Relaxed crystal structures

Fe2Al5 (P63/mmc), relaxed in r2SCAN:
{"group": "P6_3/mmc", "cell": {"a": 7.599, "c": 7.803}, "sites": [["Fe", "2d", "1/3", "2/3", 0.75], ["Fe", "6h", 0.1208, 0.2416, 0.25], ["Al", "2a", 0, 0, 0], ["Al", "6h", 0.4681, 0.9362, 0.25], ["Al", "12k", 0.1981, 0.3962, 0.9486]]}

MoFe7As16 (P2/m), relaxed in r2SCAN:
{"group": "P2/m", "cell": {"a": 6.042, "b": 11.908, "c": 5.29, "beta": 89.98}, "sites": [["Mo", "1a", 0, 0, 0], ["Fe", "2i", 0, 0.2564, 0], ["Fe", "1b", 0, 0.5, 0], ["Fe", "2l", 0.5, 0.1377, 0.5], ["Fe", "2l", 0.5, 0.3798, 0.5], ["As", "2m", 0.3832, 0, 0.1982], ["As", "4o", 0.363, 0.2575, 0.1773], ["As", "2n", 0.3629, 0.5, 0.1776], ["As", "4o", 0.8634, 0.1367, 0.3277], ["As", "4o", 0.8633, 0.3784, 0.3218]]}

Fe5Zn (P4/mmm), relaxed in r2SCAN:
{"group": "P4/mmm", "cell": {"a": 2.922, "c": 8.448}, "sites": [["Zn", "1a", 0, 0, 0], ["Fe", "2h", 0.5, 0.5, 0.1769], ["Fe", "2g", 0, 0, 0.3332], ["Fe", "1d", 0.5, 0.5, 0.5]]}

Mn2Fe3Zn (P4/mmm), relaxed in r2SCAN:
{"group": "P4/mmm", "cell": {"a": 2.968, "c": 8.813}, "sites": [["Zn", "1a", 0, 0, 0], ["Mn", "2h", 0.5, 0.5, 0.1775], ["Fe", "2g", 0, 0, 0.3469], ["Fe", "1d", 0.5, 0.5, 0.5]]}

Fe7Au (P4/mmm), relaxed in r2SCAN:
{"group": "P4/mmm", "cell": {"a": 2.881, "c": 12.143}, "sites": [["Au", "1a", 0, 0, 0], ["Fe", "2h", 0.5, 0.5, 0.1494], ["Fe", "2g", 0, 0, 0.2655], ["Fe", "2h", 0.5, 0.5, 0.3824], ["Fe", "1b", 0, 0, 0.5]]}

Fe9Zn (P4/mmm), relaxed in r2SCAN:
{"group": "P4/mmm", "cell": {"a": 2.893, "c": 14.245}, "sites": [["Zn", "1a", 0, 0, 0], ["Fe", "2h", 0.5, 0.5, 0.1068], ["Fe", "2g", 0, 0, 0.2016], ["Fe", "2h", 0.5, 0.5, 0.3011], ["Fe", "2g", 0, 0, 0.4011], ["Fe", "1d", 0.5, 0.5, 0.5]]}

Fe10BeZn (P4/mmm), relaxed in r2SCAN:
{"group": "P4/mmm", "cell": {"a": 2.875, "c": 16.742}, "sites": [["Zn", "1a", 0, 0, 0], ["Fe", "2h", 0.5, 0.5, 0.0915], ["Fe", "2g", 0, 0, 0.1725], ["Fe", "2h", 0.5, 0.5, 0.258], ["Fe", "2g", 0, 0, 0.3434], ["Fe", "2h", 0.5, 0.5, 0.425], ["Be", "1b", 0, 0, 0.5]]}

Fe14BeZn (P4/mmm), relaxed in r2SCAN:
{"group": "P4/mmm", "cell": {"a": 2.873, "c": 22.491}, "sites": [["Zn", "1a", 0, 0, 0], ["Fe", "2h", 0.5, 0.5, 0.0684], ["Fe", "2g", 0, 0, 0.1291], ["Fe", "2h", 0.5, 0.5, 0.1927], ["Fe", "2g", 0, 0, 0.2563], ["Fe", "2h", 0.5, 0.5, 0.3197], ["Fe", "2g", 0, 0, 0.383], ["Fe", "2h", 0.5, 0.5, 0.4441], ["Be", "1b", 0, 0, 0.5]]}

Fe10CoZn (P4/mmm), relaxed in r2SCAN:
{"group": "P4/mmm", "cell": {"a": 2.87, "c": 17.194}, "sites": [["Zn", "1a", 0, 0, 0], ["Fe", "2h", 0.5, 0.5, 0.0897], ["Fe", "2g", 0, 0, 0.1693], ["Fe", "2h", 0.5, 0.5, 0.2526], ["Fe", "2g", 0, 0, 0.3352], ["Fe", "2h", 0.5, 0.5, 0.4194], ["Co", "1b", 0, 0, 0.5]]}

Fe9Zn (R-3m), relaxed in r2SCAN:
{"group": "R-3m", "cell": {"a": 4.063, "c": 24.879}, "sites": [["Zn", "3a", 0, 0, 0], ["Fe", "6c", 0, 0, 0.1006], ["Fe", "6c", 0, 0, 0.1998], ["Fe", "6c", 0, 0, 0.2978], ["Fe", "6c", 0, 0, 0.3996], ["Fe", "3b", 0, 0, 0.5]]}

Fe9Zn (Cmmm), relaxed in r2SCAN:
{"group": "Cmmm", "cell": {"a": 2.896, "b": 4.05, "c": 20.335}, "sites": [["Zn", "2a", 0, 0, 0], ["Fe", "4l", 0, 0.5, 0.1044], ["Fe", "4k", 0, 0, 0.2031], ["Fe", "4l", 0, 0.5, 0.302], ["Fe", "4k", 0, 0, 0.4009], ["Fe", "2c", 0.5, 0, 0.5]]}
